Relaxed point defects in Ba2SnZrO6 (P4/mmm)

Each is one defect in a periodic cell, named by the atoms that it adds and removes. Nearby atoms may have rearranged, and its site needn't be the most stable one. Unless it was free, the lattice is the bulk crystal's, which may come from another functional.

One interstitial Zr atom (Ba20O60Sn10Zr11, charge +4), loosely relaxed in r2SCAN:
101
Lattice="-4.1761 -8.3522 0 -8.3522 4.1761 0 4.1761 0 -16.6229" pbc="T T T"
O -2.077 -6.224 -16.621
O -2.061 -2.126 -16.609
O -4.164 -6.226 -14.584
Sn -2.088 -6.228 -14.592
O -4.147 -2.055 -14.595
Sn -2.07 -2.072 -14.577
Sn 2.09 -2.083 -14.594
Sn -6.227 -2.043 -14.617
O -6.251 0.032 -14.594
O -2.054 0.016 -14.585
O 2.092 0.02 -14.598
O -4.152 2.092 -14.606
Sn -2.046 2.104 -14.603
O 0.025 -6.23 -14.533
O -2.055 -4.155 -14.526
O -6.232 -4.14 -14.536
O 0.018 -2.057 -14.518
Ba -8.372 -4.191 -12.909
Ba -4.084 0.076 -12.676
Ba -4.148 -4.138 -12.635
Ba 0.009 -4.117 -12.621
O -6.078 -1.901 -12.562
Ba 0.025 0.011 -12.633
O -2.167 -6.264 -12.524
O -2.091 -2.042 -12.497
O -2.066 2.039 -12.529
O -6.173 2.134 -12.485
O -6.264 -4.095 -10.79
O -8.259 -2.05 -10.797
Zr -6.007 -1.831 -10.585
Zr -2.148 -6.137 -10.458
O -1.701 -8.217 -10.355
O -1.918 -4.137 -10.403
Zr -2.002 -2.054 -10.398
O 0.093 -1.845 -10.428
O -2.193 0.044 -10.384
Zr -2.012 2.017 -10.448
Zr -6.233 2.195 -10.372
O -4.152 -6.221 -10.333
O -6.097 0.128 -10.274
O -4.074 2.493 -10.296
O -4.105 -2.13 -10.248
Zr -7.983 -3.778 -9.915
O -6.765 -2.581 -8.633
O -1.898 -6.331 -8.339
O -6.332 -6.115 -8.321
Ba -4.221 -4.173 -8.256
Ba -0.043 -4.201 -8.264
O -1.97 -2.071 -8.32
O -6.263 2.184 -8.26
Ba 0.025 -0.023 -8.208
Ba -4.098 0.066 -8.217
Ba -8.559 -4.391 -7.381
O -4.245 -2.091 -6.428
O -6.321 -0.093 -6.435
O -4.183 -6.285 -6.306
O -2.172 -4.199 -6.265
O -2.052 -0.023 -6.268
O -0.055 -2.219 -6.18
Zr -2.138 -2.112 -6.199
Zr -6.216 -6.319 -6.122
Zr -2.136 -6.233 -6.141
O -6.281 -4.203 -6.102
O -8.38 -2.123 -6.093
Zr -6.293 -2.124 -6.081
Zr -6.396 1.935 -6.091
O -10.584 -4.24 -6.03
O -4.203 1.918 -6.047
O -6.207 -6.314 -4.085
O -2.145 -6.221 -4.092
O -2.162 -2.099 -4.119
O -6.216 -2.028 -4.104
O -6.317 1.941 -4.068
Ba -4.188 -4.192 -4.013
Ba -8.418 -0.024 -4
Ba -4.161 -0.002 -4.006
Ba -0.008 -0.038 -4.032
Ba -8.379 -4.205 -3.914
O -10.45 -4.192 -2.098
O -6.279 -4.174 -2.098
O -2.085 -4.179 -2.052
O -8.352 -2.107 -2.083
O -4.186 -2.11 -2.053
O -8.372 2.088 -2.062
O -4.178 2.078 -2.072
Sn -6.258 -6.271 -2.032
O -4.18 -6.267 -2.036
Sn -10.457 -2.089 -2.042
Sn -6.258 -2.088 -2.019
Sn -2.106 -2.094 -2.045
O -6.275 -0.02 -2.002
O -2.103 -0.005 -2.046
Sn -6.28 2.058 -2.028
Ba -0.003 -0.001 -0.056
Ba -8.343 -4.163 -0.008
Ba -4.171 -4.166 -0.014
O -10.429 -2.107 -0.013
O -2.101 -2.075 -0.002
Ba -8.351 0.01 -0.028
Ba -4.161 -0.001 -0.011
O -6.261 2.133 -0.004

One interstitial Sn atom (Ba20O60Sn11Zr10, charge +4), loosely relaxed in r2SCAN:
101
Lattice="-4.1761 -8.3522 0 -8.3522 4.1761 0 4.1761 0 -16.6229" pbc="T T T"
O -2.081 -6.226 -16.619
O -2.065 -2.125 -16.607
O -4.164 -6.227 -14.578
Sn -2.09 -6.227 -14.592
O -4.149 -2.057 -14.584
Sn -2.072 -2.071 -14.578
Sn 2.087 -2.087 -14.594
Sn -6.226 -2.045 -14.618
O -6.253 0.03 -14.578
O -2.049 0.013 -14.585
O 2.089 0.018 -14.604
O -4.157 2.093 -14.608
Sn -2.047 2.097 -14.603
O 0.026 -6.23 -14.542
O -2.055 -4.155 -14.527
O -6.231 -4.144 -14.543
O 0.019 -2.062 -14.517
Ba -8.373 -4.19 -12.96
Ba -4.076 0.077 -12.683
Ba -4.143 -4.143 -12.643
Ba 0.005 -4.121 -12.633
O -6.091 -1.914 -12.558
Ba 0.023 0.016 -12.642
O -2.153 -6.273 -12.522
O -2.086 -2.044 -12.495
O -2.077 2.033 -12.529
O -6.165 2.152 -12.475
O -6.16 -4.113 -10.79
O -8.265 -1.964 -10.77
Zr -6.007 -1.836 -10.583
O -4.13 -6.279 -10.375
Zr -2.125 -6.119 -10.44
O -1.94 -4.121 -10.415
Zr -2.008 -2.039 -10.397
O 0.101 -1.818 -10.425
O -2.22 0.05 -10.401
Zr -1.979 2.018 -10.435
Zr -6.247 2.181 -10.359
O -1.632 -8.203 -10.294
O -6.038 0.14 -10.294
O -4.1 -2.098 -10.241
O -4.049 2.539 -10.237
Sn -7.952 -3.78 -10.032
O -6.792 -2.62 -8.668
O -2.005 -6.263 -8.321
O -6.258 -6.19 -8.311
Ba -4.23 -4.18 -8.253
O -1.966 -2.073 -8.322
O -6.283 2.165 -8.268
Ba -0.048 -4.218 -8.243
Ba 0.015 -0.01 -8.177
Ba -4.085 0.073 -8.2
Ba -8.574 -4.392 -7.437
O -4.253 -2.096 -6.432
O -6.323 -0.098 -6.429
O -4.193 -6.279 -6.235
O -2.171 -4.192 -6.237
O -0.057 -2.216 -6.171
Zr -2.14 -2.112 -6.191
O -2.062 -0.029 -6.238
Zr -6.23 -6.319 -6.121
Zr -2.146 -6.232 -6.135
O -6.296 -4.207 -6.111
O -8.387 -2.118 -6.115
Zr -6.304 -2.135 -6.074
Zr -6.393 1.937 -6.093
O -4.211 1.926 -6.061
O -10.588 -4.238 -6.043
O -6.231 -6.31 -4.078
O -2.133 -6.232 -4.085
O -2.167 -2.101 -4.114
O -6.225 -2.037 -4.103
O -6.317 1.945 -4.07
Ba -4.19 -4.199 -4.014
Ba -8.427 -0.03 -4.003
Ba -4.159 -0.003 -4.005
Ba -0.016 -0.036 -4.033
Ba -8.391 -4.213 -3.927
O -10.455 -4.196 -2.092
O -6.282 -4.176 -2.095
O -2.091 -4.182 -2.052
O -8.353 -2.109 -2.078
O -4.191 -2.109 -2.053
O -8.375 2.081 -2.064
O -4.185 2.075 -2.067
Sn -6.265 -6.273 -2.031
O -4.184 -6.269 -2.041
Sn -10.457 -2.093 -2.04
Sn -6.263 -2.092 -2.016
Sn -2.111 -2.098 -2.043
O -6.28 -0.023 -2.011
O -2.104 -0.009 -2.043
Sn -6.282 2.057 -2.027
Ba -0.005 -0.004 -0.066
Ba -8.347 -4.166 -0.013
Ba -4.176 -4.168 -0.015
O -10.43 -2.1 -0.012
O -2.103 -2.086 -0.002
Ba -8.348 0.008 -0.023
Ba -4.166 -0.004 -0.015
O -6.263 2.124 -0.002

One interstitial Sn atom (Ba20O60Sn11Zr10, charge +2), loosely relaxed in r2SCAN:
101
Lattice="-4.1761 -8.3522 0 -8.3522 4.1761 0 4.1761 0 -16.6229" pbc="T T T"
O -0.001 -6.097 -14.767
O -6.1 -4.156 -14.772
O 1.94 -0.001 -14.773
O -4.157 1.941 -14.773
Sn -2.134 -6.198 -14.616
Sn -2.079 -2.077 -14.569
Sn 2.041 -2.135 -14.619
Sn -6.2 -2.023 -14.616
Sn -2.024 2.041 -14.617
O -4.167 -6.253 -14.477
O -2.159 -4.149 -14.529
O -0.007 -2.159 -14.529
O -4.151 -1.999 -14.529
O -6.253 0.01 -14.473
O -1.999 -0.006 -14.528
Ba -8.345 -4.168 -13.649
Ba -0.018 -4.208 -12.57
Ba -4.206 -4.142 -12.572
Ba 0.048 -0.015 -12.577
Ba -4.14 0.054 -12.571
O -1.977 -6.341 -12.528
O -6.337 -2.181 -12.528
O -2.079 -2.075 -12.512
O -6.173 2.204 -12.528
O -2.18 2.182 -12.529
Sn -8.336 -4.164 -10.898
O -4.165 -6.255 -10.499
O -6.255 0.012 -10.501
Zr -2.133 -6.179 -10.364
O -2.022 -4.167 -10.436
O -4.166 -2.127 -10.437
Zr -2.077 -2.079 -10.42
Zr -6.177 -2.018 -10.361
O 0.013 -2.021 -10.433
O -2.128 0.012 -10.428
Zr -6.328 2.043 -10.363
Zr -2.021 2.025 -10.365
O -6.295 -4.165 -10.128
O -8.34 -2.118 -10.127
O 2.145 0.012 -10.127
O -4.166 2.139 -10.13
O -2.2 -6.161 -8.289
O -2.079 -2.081 -8.32
O -6.166 -1.951 -8.288
O -6.337 1.973 -8.288
O -1.955 2.013 -8.289
Ba -4.181 -4.138 -8.232
Ba -8.364 -0.003 -8.232
Ba -4.145 0.025 -8.23
Ba 0.03 -0.016 -8.229
Ba -8.342 -4.166 -7.888
Zr -6.228 -6.279 -6.17
Zr -2.105 -6.227 -6.171
O -10.432 -4.165 -6.237
O -6.253 -4.165 -6.231
O -2.069 -4.159 -6.185
O -8.343 -2.072 -6.232
Zr -6.226 -2.05 -6.165
O -4.158 -2.088 -6.192
Zr -2.078 -2.078 -6.186
O 0.003 -2.07 -6.201
O -2.088 0.005 -6.202
Zr -6.281 2.072 -6.171
O -4.166 2.098 -6.225
O -4.166 -6.251 -6.141
O -6.25 0.012 -6.131
O -6.253 -6.26 -4.1
Ba -4.173 -4.16 -4.082
O -10.419 -2.103 -4.101
O -6.259 -2.099 -4.102
O -2.068 -2.059 -4.106
Ba -8.346 0.007 -4.08
Ba -4.158 0.01 -4.08
Ba 0.013 0.002 -4.111
O -6.269 2.127 -4.101
Ba -8.342 -4.165 -4.044
O -4.167 -6.264 -2.066
Sn -6.266 -6.243 -2.066
O -10.436 -4.165 -2.051
O -6.239 -4.161 -2.088
O -2.082 -4.167 -2.126
Sn -10.419 -2.063 -2.067
O -8.336 -2.095 -2.088
Sn -6.253 -2.077 -2.06
O -4.173 -2.061 -2.096
Sn -2.092 -2.093 -2.074
O -6.27 0.004 -2.103
O -2.067 0.009 -2.056
O -8.341 2.104 -2.057
Sn -6.241 2.083 -2.068
O -4.166 2.099 -2.118
Ba 0.01 0.009 -0.269
Ba -4.182 -4.162 -0.06
Ba -8.336 -4.148 -0.055
Ba -8.326 0.004 -0.061
Ba -4.173 -0.009 -0.061
O -6.331 -6.201 -0.029
O -2.133 -2.16 -0.033
O -6.252 -2.075 -0.002
O -10.38 -1.995 -0.029
O -6.174 2.039 -0.03

One interstitial Sn atom (Ba20O60Sn11Zr10, charge +3, atomic moments summing to 0.8 μB), loosely relaxed in r2SCAN:
101
Lattice="-4.1761 -8.3522 0 -8.3522 4.1761 0 4.1761 0 -16.6229" pbc="T T T"
O -2.077 -2.077 -16.619
O 0.003 -6.144 -14.751
O -6.143 -4.161 -14.753
O 1.987 0.002 -14.755
O -4.16 1.986 -14.754
Sn -2.126 -6.206 -14.618
Sn -2.078 -2.077 -14.573
Sn 2.05 -2.128 -14.623
Sn -6.208 -2.029 -14.619
Sn -2.029 2.049 -14.621
O -4.166 -6.254 -14.469
O -2.139 -4.155 -14.521
O 0 -2.138 -14.522
O -4.156 -2.019 -14.522
O -6.254 0.01 -14.469
O -2.019 -0.001 -14.521
Ba -8.343 -4.168 -13.518
Ba -0.021 -4.206 -12.603
Ba -4.205 -4.135 -12.601
Ba 0.05 -0.021 -12.603
Ba -4.135 0.05 -12.601
O -1.965 -6.349 -12.523
O -6.347 -2.192 -12.524
O -2.078 -2.075 -12.513
O -6.162 2.212 -12.525
O -2.191 2.192 -12.525
Sn -8.341 -4.163 -10.749
O -4.166 -6.254 -10.506
O -6.255 0.011 -10.507
Zr -2.152 -6.148 -10.378
O -1.969 -4.163 -10.441
O -4.164 -2.181 -10.441
Zr -2.078 -2.077 -10.421
Zr -6.147 -2.003 -10.377
O 0.009 -1.97 -10.44
O -2.187 0.01 -10.436
Zr -6.36 2.026 -10.378
Zr -2.004 1.995 -10.379
O -6.35 -4.171 -10.205
O -8.336 -2.171 -10.206
O 2.196 0.018 -10.205
O -4.172 2.195 -10.209
O -2.172 -6.186 -8.311
O -2.079 -2.08 -8.332
O -6.188 -1.98 -8.31
O -6.317 2.002 -8.311
O -1.984 2.037 -8.31
Ba -4.187 -4.138 -8.208
Ba -8.367 -0.011 -8.208
Ba -4.142 0.034 -8.208
Ba 0.033 -0.015 -8.211
Ba -8.342 -4.165 -7.819
Zr -6.225 -6.282 -6.159
O -4.166 -6.254 -6.175
Zr -2.108 -6.224 -6.16
O -10.438 -4.167 -6.231
O -6.249 -4.164 -6.225
O -2.081 -4.16 -6.212
O -8.344 -2.069 -6.226
O -4.16 -2.076 -6.22
Zr -2.078 -2.078 -6.183
O 0.004 -2.08 -6.226
Zr -6.224 -2.047 -6.155
O -6.251 0.012 -6.167
O -2.074 0.005 -6.226
Zr -6.283 2.069 -6.16
O -4.164 2.095 -6.22
O -6.246 -6.265 -4.102
Ba -4.175 -4.159 -4.067
O -10.428 -2.095 -4.103
O -6.253 -2.089 -4.104
O -2.07 -2.06 -4.112
Ba -8.346 0.006 -4.065
Ba -4.157 0.011 -4.066
Ba 0.014 0.002 -4.084
O -6.273 2.117 -4.104
Ba -8.342 -4.163 -4.016
O -4.167 -6.262 -2.06
Sn -6.262 -6.246 -2.061
O -10.434 -4.165 -2.053
O -6.242 -4.161 -2.087
O -2.081 -4.167 -2.123
Sn -10.423 -2.065 -2.062
O -8.336 -2.092 -2.088
Sn -6.252 -2.077 -2.055
O -4.172 -2.064 -2.092
Sn -2.089 -2.091 -2.07
O -6.267 0.004 -2.097
O -2.07 0.008 -2.056
O -8.341 2.102 -2.057
Sn -6.243 2.084 -2.063
O -4.165 2.098 -2.12
Ba 0.009 0.007 -0.235
Ba -8.339 -4.15 -0.054
Ba -4.181 -4.163 -0.057
Ba -8.327 0.007 -0.06
Ba -4.168 -0.008 -0.06
O -6.332 -6.202 -0.025
O -2.131 -2.159 -0.03
O -10.38 -1.998 -0.026
O -6.174 2.042 -0.027

O in place of one Ba atom (Ba19O61Sn10Zr10, charge -2), loosely relaxed in r2SCAN:
100
Lattice="-4.1761 -8.3522 0 -8.3522 4.1761 0 4.1761 0 -16.6229" pbc="T T T"
O -2.117 -6.277 -16.618
O -6.227 -2.11 -16.616
O 2.098 -2.11 -16.619
O -2.065 2.081 -16.62
Sn -2.075 -6.287 -14.551
O 0.004 -6.29 -14.633
O -6.276 -4.204 -14.576
O -2.072 -4.195 -14.573
Sn -2.098 -2.102 -14.573
O -0.005 -2.096 -14.614
Sn 2.088 -2.109 -14.572
O -6.275 -0.026 -14.573
O -2.091 -0.022 -14.613
O 2.102 -0.02 -14.582
O -4.174 2.054 -14.587
Sn -2.081 2.06 -14.563
O -4.161 -6.289 -14.54
Sn -6.27 -2.116 -14.549
O -4.188 -2.117 -14.532
Ba -8.357 -4.259 -12.567
Ba 0.016 -4.133 -12.576
O -1.99 -6.296 -12.499
Ba -4.162 -4.22 -12.488
O -6.36 -2.126 -12.497
O -2.072 -2.095 -12.534
O 2.07 -2.109 -12.538
Ba -4.183 -0.019 -12.473
Ba -0.018 -0.019 -12.48
O -2.089 2.048 -12.528
O -4.158 -6.354 -10.455
O -5.983 -4.215 -10.47
O 1.831 -0.072 -10.479
O -6.118 -0.003 -10.457
O -4.159 2.085 -10.507
Zr -2.107 -6.348 -10.361
O -2.287 -4.197 -10.425
O -0.018 -2.263 -10.415
Zr -6.261 -2.136 -10.361
Zr -2.089 -2.138 -10.407
O -4.192 -2.043 -10.43
O -8.357 -1.454 -10.377
O -2.065 -0.028 -10.413
Zr -6.237 2.079 -10.369
Zr -2.102 2.115 -10.37
O -8.359 -2.935 -10.209
O -2.191 -6.203 -8.303
Ba -4.187 -4.197 -8.305
O -2.094 -2.106 -8.304
O -6.185 -1.994 -8.305
Ba -4.177 0.007 -8.321
Ba 0.003 -0.023 -8.316
O -6.335 1.984 -8.3
O -1.988 1.998 -8.308
Ba -8.349 0.036 -8.191
O -4.174 -6.272 -6.167
Zr -2.067 -6.31 -6.242
Zr -6.282 -6.241 -6.248
O -2.103 -4.182 -6.185
Zr -6.298 -2.121 -6.247
O -4.179 -2.061 -6.193
Zr -2.099 -2.089 -6.199
O -0.002 -2.107 -6.183
O -6.276 -0.006 -6.167
O -2.061 -0.006 -6.187
Zr -6.22 2.105 -6.239
O -10.518 -4.189 -6.111
O -6.186 -4.18 -6.114
O -8.357 -2.018 -6.108
O -4.167 2.001 -6.115
O -6.249 -6.289 -4.092
O -2.106 -6.269 -4.089
Ba -8.347 -4.184 -4.134
Ba -4.172 -4.202 -4.132
O -6.243 -2.091 -4.094
O -2.097 -2.1 -4.085
Ba -8.34 -0.011 -4.122
Ba -4.192 -0.013 -4.13
Ba -0.005 -0.003 -4.129
O -6.272 2.067 -4.092
Sn -6.269 -6.283 -2.056
O -6.264 -4.194 -2.054
Sn -10.435 -2.102 -2.055
O -8.349 -2.108 -2.068
Sn -6.262 -2.106 -2.061
Sn -2.09 -2.105 -2.05
Sn -6.265 2.073 -2.059
O -4.178 2.079 -2.059
O -4.176 -6.282 -2.018
O -10.436 -4.191 -2.047
O -2.084 -4.19 -2.032
O -4.176 -2.106 -2.017
O -6.264 -0.016 -2.026
O -2.093 -0.019 -2.029
O -8.353 2.074 -2.032
Ba -8.351 -4.197 -0.003
Ba -4.18 -4.2 -0.01
O -6.303 -2.123 -0.002
Ba -8.356 -0.02 0.001
Ba -4.174 -0.015 -0.004
Ba -8.347 4.157 -0.009

O in place of one Ba atom (Ba19O61Sn10Zr10, charge -4), loosely relaxed in r2SCAN:
100
Lattice="-4.1761 -8.3522 0 -8.3522 4.1761 0 4.1761 0 -16.6229" pbc="T T T"
Ba -0.014 -4.186 -16.605
O 2.077 -2.148 -16.621
O -6.266 -2.042 -16.618
Ba -4.196 0 -16.6
Ba -0.029 0.009 -16.607
O -2.098 2.051 -16.62
O -6.293 -4.179 -14.692
O -2.077 -4.171 -14.651
O 2.028 -0.001 -14.662
O -4.207 -6.253 -14.595
Sn -2.116 -6.261 -14.581
O -0.025 -6.285 -14.625
O -4.192 -2.107 -14.598
Sn -2.099 -2.079 -14.568
O -0.029 -2.082 -14.648
Sn 2.044 -2.098 -14.566
O -2.123 0.014 -14.554
O -4.212 2.098 -14.613
Sn -6.286 -2.108 -14.538
O -6.294 -0.022 -14.543
Sn -2.122 2.099 -14.539
O -2.111 -6.253 -12.559
Ba -8.51 -4.179 -12.577
Ba -4.077 -4.193 -12.552
O -6.303 -2.221 -12.503
O -2.093 -2.094 -12.542
O 2.041 -2.088 -12.548
O -2.125 2.217 -12.504
Ba 0.013 -4.18 -12.413
Ba -4.239 -0.03 -12.411
Ba -0.079 0.045 -12.393
O -8.435 -1.81 -10.486
O 1.994 -0.029 -10.525
O -4.224 1.758 -10.471
O -4.167 -6.435 -10.438
Zr -2.097 -6.312 -10.371
O -5.221 -4.151 -10.363
O -2.181 -4.154 -10.409
O -0.032 -2.106 -10.41
Zr -2.155 -2.039 -10.408
O -4.188 -1.835 -10.413
O -6.384 -0.013 -10.431
O -2.029 0.02 -10.4
Zr -6.229 2.066 -10.378
Zr -6.358 -5.912 -10.341
O -7.519 -4.187 -10.315
Zr -6.394 -2.427 -10.34
Ba -8.327 -0.039 -8.418
Ba -4.202 -0.002 -8.418
Ba -0.047 0.031 -8.423
O -6.184 -6.272 -8.287
O -2.167 -6.203 -8.282
O -6.216 -2.051 -8.286
O -2.087 -2.096 -8.279
O -6.356 2.008 -8.295
Ba -4.077 -4.164 -8.2
Zr -6.296 -6.224 -6.267
Zr -6.296 -2.113 -6.262
Zr -6.24 2.11 -6.268
Zr -2.056 -6.31 -6.243
O -4.171 -2.079 -6.151
Zr -2.071 -2.074 -6.212
O -6.263 -0.003 -6.159
O -2.061 0.012 -6.183
O -4.173 -6.252 -6.142
O -10.507 -4.183 -6.084
O -2.077 -4.177 -6.12
O 0.003 -2.098 -6.138
O -8.354 -2.03 -6.074
O -4.178 2.03 -6.078
O -6.198 -4.171 -6.048
O -6.255 -6.294 -4.08
Ba -8.357 -4.182 -4.145
Ba -4.177 -4.187 -4.13
O -10.464 -2.104 -4.075
O -6.254 -2.069 -4.082
O -2.102 -2.055 -4.077
Ba -8.342 0.006 -4.144
Ba -4.201 0.001 -4.146
Ba -0.008 0.015 -4.143
O -6.288 2.083 -4.082
Sn -6.281 -6.269 -2.059
O -2.091 -4.174 -2.066
Sn -6.275 -2.086 -2.06
Sn -6.284 2.086 -2.056
O -4.194 2.098 -2.055
O -4.19 -6.267 -2.016
O -10.454 -4.176 -2.012
O -6.274 -4.176 -2.046
Sn -10.451 -2.084 -2.049
O -8.364 -2.1 -2.05
O -4.188 -2.095 -2.016
Sn -2.104 -2.089 -2.049
O -6.282 0.001 -2.041
O -2.116 -0.005 -1.997
O -8.372 2.097 -2.024
O -6.307 -6.247 -0.012
Ba -8.374 -4.174 0.001
O -6.304 -2.06 -0.006
Ba -0.021 -0.007 -0.004

O in place of one Ba atom (Ba19O61Sn10Zr10, charge -3, atomic moments summing to 0.9 μB), loosely relaxed in r2SCAN:
100
Lattice="-4.1761 -8.3522 0 -8.3522 4.1761 0 4.1761 0 -16.6229" pbc="T T T"
Ba -0.015 -4.184 -16.613
O -6.272 -2.05 -16.618
O 2.079 -2.133 -16.618
Ba -4.196 -0.001 -16.614
Ba -0.024 0.007 -16.617
O -2.103 2.054 -16.618
O -6.29 -4.179 -14.658
O -4.203 -6.255 -14.581
Sn -2.112 -6.262 -14.579
O -0.023 -6.286 -14.601
O -2.083 -4.171 -14.629
O -4.193 -2.106 -14.584
Sn -2.099 -2.078 -14.572
O -0.025 -2.081 -14.624
Sn 2.051 -2.097 -14.565
O 2.044 -0.001 -14.623
O -4.207 2.1 -14.591
Sn -6.285 -2.103 -14.546
O -6.292 -0.018 -14.537
O -2.119 0.012 -14.547
Sn -2.118 2.095 -14.545
Ba -8.466 -4.179 -12.574
Ba -4.108 -4.191 -12.571
O -2.108 -6.253 -12.548
O -6.307 -2.198 -12.502
O -2.099 -2.093 -12.537
O 2.048 -2.091 -12.537
O -2.128 2.194 -12.501
Ba -0.007 -4.167 -12.447
Ba -4.224 -0.024 -12.449
Ba -0.05 0.023 -12.43
O -8.427 -1.819 -10.483
O 2.059 -0.027 -10.514
O -4.214 1.785 -10.473
O -4.174 -6.443 -10.444
Zr -2.102 -6.3 -10.372
O -5.39 -4.163 -10.391
O -2.224 -4.152 -10.414
Zr -2.15 -2.051 -10.409
O -0.03 -2.103 -10.413
O -4.197 -1.852 -10.413
O -6.37 -0.03 -10.442
O -2.037 0.03 -10.408
Zr -6.235 2.069 -10.377
Zr -6.366 -2.254 -10.347
Zr -2.153 2.267 -10.347
O -7.373 -4.178 -10.205
Ba 0.002 -4.196 -8.368
Ba -4.202 0.007 -8.364
Ba -0.015 0.017 -8.373
O -2.18 -6.191 -8.294
O -2.097 -2.088 -8.293
O -6.205 -2.005 -8.293
O -6.356 1.992 -8.304
O -1.996 2.034 -8.293
Ba -4.119 -4.17 -8.201
Zr -6.296 -6.228 -6.256
Zr -6.303 -2.108 -6.251
Zr -6.241 2.109 -6.259
Zr -2.065 -6.308 -6.242
O -4.177 -6.249 -6.153
O -2.093 -4.176 -6.155
O -4.176 -2.075 -6.173
Zr -2.08 -2.076 -6.203
O -0.003 -2.107 -6.164
O -6.269 0 -6.159
O -2.062 0.007 -6.188
O -10.52 -4.183 -6.109
O -6.195 -4.17 -6.083
O -8.36 -2.02 -6.095
O -4.179 2.021 -6.098
O -6.263 -6.287 -4.087
Ba -8.36 -4.18 -4.142
Ba -4.178 -4.186 -4.129
O -10.461 -2.101 -4.084
O -6.259 -2.078 -4.089
O -2.104 -2.065 -4.083
Ba -8.349 0.008 -4.134
Ba -4.204 -0.003 -4.136
Ba -0.01 0.013 -4.139
O -6.287 2.09 -4.09
Sn -6.282 -6.269 -2.059
O -2.094 -4.175 -2.059
Sn -10.452 -2.084 -2.053
O -8.365 -2.099 -2.051
Sn -6.277 -2.087 -2.061
Sn -6.285 2.086 -2.058
O -4.194 2.098 -2.054
O -4.192 -6.266 -2.026
O -10.453 -4.176 -2.019
O -6.276 -4.177 -2.046
O -4.189 -2.097 -2.018
Sn -2.105 -2.09 -2.05
O -6.282 0.001 -2.046
O -2.116 -0.005 -2.008
O -8.372 2.099 -2.029
O -6.298 -6.255 -0.007
Ba -8.373 -4.175 -0.008
O -6.301 -2.062 -0.004
Ba -0.019 -0.004 -0.007

O in place of one Zr atom (Ba20O61Sn10Zr9, charge -2), loosely relaxed in r2SCAN:
100
Lattice="-4.1761 -8.3522 0 -8.3522 4.1761 0 4.1761 0 -16.6229" pbc="T T T"
Ba -0.01 -4.153 -16.611
Ba -0.006 0.01 -16.62
O -0.046 -6.25 -14.658
O -6.271 -4.206 -14.668
Sn -6.273 -2.084 -14.676
O -4.15 -2.082 -14.673
O -4.194 -6.267 -14.569
Sn -2.104 -6.245 -14.578
O -2.118 -4.163 -14.605
Sn -2.081 -2.089 -14.552
Sn 2.088 -2.067 -14.566
O -6.271 0.046 -14.65
O 2.071 0.014 -14.568
O -4.184 2.085 -14.598
Sn -2.114 2.078 -14.563
O -0.011 -2.064 -14.544
O -2.091 0.004 -14.546
O -6.273 -2.075 -12.741
Ba -4.233 -4.135 -12.574
O -2.136 -6.241 -12.541
Ba -8.225 -4.011 -12.473
O -2.164 -2.072 -12.499
O 2.088 -2.052 -12.529
Ba -4.338 -0.137 -12.491
Ba 0.017 -0.002 -12.549
O -2.098 2.139 -12.51
Ba 0.198 -4.36 -12.393
O -4.255 -6.304 -10.393
Zr -2.108 -6.268 -10.428
O -2.106 -4.167 -10.387
O -5.964 -4.109 -10.363
O -5.685 -2.663 -10.449
O -4.236 -2.356 -10.368
O -8.498 -2.162 -10.424
Zr -2.02 -2.156 -10.414
O -0.038 -2.074 -10.412
O -2.302 -0.012 -10.421
O 1.903 0.04 -10.401
O -6.141 0.176 -10.417
Zr -2.098 1.992 -10.417
Zr -6.195 2.142 -10.424
O -4.131 2.417 -10.413
Ba -8.144 -0.192 -8.49
Ba -8.213 -4 -8.403
Ba -4.342 -0.153 -8.375
O -6.284 -6.24 -8.319
O -2.119 -6.249 -8.292
Ba -4.192 -4.171 -8.252
O -2.153 -2.041 -8.326
Ba 0.035 -0.005 -8.298
O -6.265 2.112 -8.303
O -6.294 -2.044 -8.067
Zr -6.293 -6.278 -6.224
O -4.191 -6.269 -6.213
Zr -2.082 -6.254 -6.222
O -10.462 -4.162 -6.198
O -2.124 -4.169 -6.186
Zr -2.072 -2.096 -6.228
O 0.001 -2.064 -6.221
O -2.079 -0.002 -6.195
Zr -6.254 2.097 -6.231
O -4.183 2.089 -6.164
O -6.259 -4.196 -6.14
O -8.376 -2.08 -6.111
Zr -6.261 -2.092 -6.141
O -4.158 -2.076 -6.119
O -6.261 0.027 -6.11
O -6.262 -6.267 -4.098
O -2.119 -6.26 -4.098
Ba -8.363 -4.179 -4.105
Ba -4.181 -4.176 -4.097
O -2.053 -2.083 -4.102
Ba -8.35 0.017 -4.114
Ba -4.176 0.007 -4.103
Ba -0.008 0.004 -4.113
O -6.295 2.13 -4.095
O -6.283 -2.1 -4.024
Sn -6.272 -6.259 -2.059
O -2.091 -4.166 -2.058
Sn -10.45 -2.078 -2.073
O -4.171 -2.084 -2.071
Sn -2.093 -2.078 -2.061
O -6.274 0.012 -2.07
O -2.095 0.01 -2.068
Sn -6.274 2.096 -2.058
O -4.187 2.097 -2.08
O -4.187 -6.253 -2.049
O -10.451 -4.167 -2.037
O -6.272 -4.177 -2.026
O -8.367 -2.084 -2.027
Sn -6.269 -2.083 -2.026
O -8.361 2.099 -2.035
O -6.321 -6.274 -0.014
Ba -8.359 -4.189 -0.012
O -10.467 -2.066 -0.045
O -6.213 -2.056 0.001
O -2.111 -2.041 -0.01
Ba -8.35 0.019 -0.001
Ba -0.025 0 -0.003
O -6.258 2.046 -0.01
